Relaxed surfaces of ScSnO2 (R-3m)

Miller indices refer to the conventional cell with roughly a = 3.2 Å, c = 20.2 Å. A slab's termination, or an adsorbate's site, needn't be the most stable one. Unless it was free, the lattice is the bulk crystal's, which may come from another functional.

A (0001) slab with OH added as an adsorbate (HO17Sc8Sn8), relaxed in RPBE with the first 26 atoms held:
34
Lattice="3.2608 5.6479 0 -3.2608 5.6479 0 0 0 28.535" pbc="T T F"
Sn -0.661 1.305 6.606
Sn -0.661 6.953 6.606
O -1.503 2.609 8.233
O -1.503 8.256 8.233
O -0.102 5.707 8.317
O 3.158 5.707 8.317
Sc -0.052 3.742 9.294
Sc -0.052 9.39 9.294
Sc -1.667 6.535 9.594
Sc 1.594 6.535 9.594
O -1.661 4.584 10.282
O 1.6 4.584 10.282
O -0.027 1.878 10.508
O -0.027 7.525 10.508
Sn -0.02 1.928 12.839
Sn -0.02 7.576 12.839
Sn -1.659 4.701 13.027
Sn 1.601 4.701 13.027
O -1.652 4.752 15.358
O 1.609 4.752 15.358
O -0.019 2.046 15.584
O -0.019 7.693 15.584
Sc -0.012 0.095 16.273
Sc -0.012 5.742 16.273
Sc -1.627 2.887 16.573
Sc 1.634 2.887 16.573
O -1.644 6.566 17.486
O 1.616 6.589 17.537
O -0.15 4.026 17.604
O 0.112 9.669 17.599
Sn -1.648 4.945 19.068
Sn 1.614 6.076 19.57
O 1.612 8.161 20.054
H 1.644 8.279 21.017
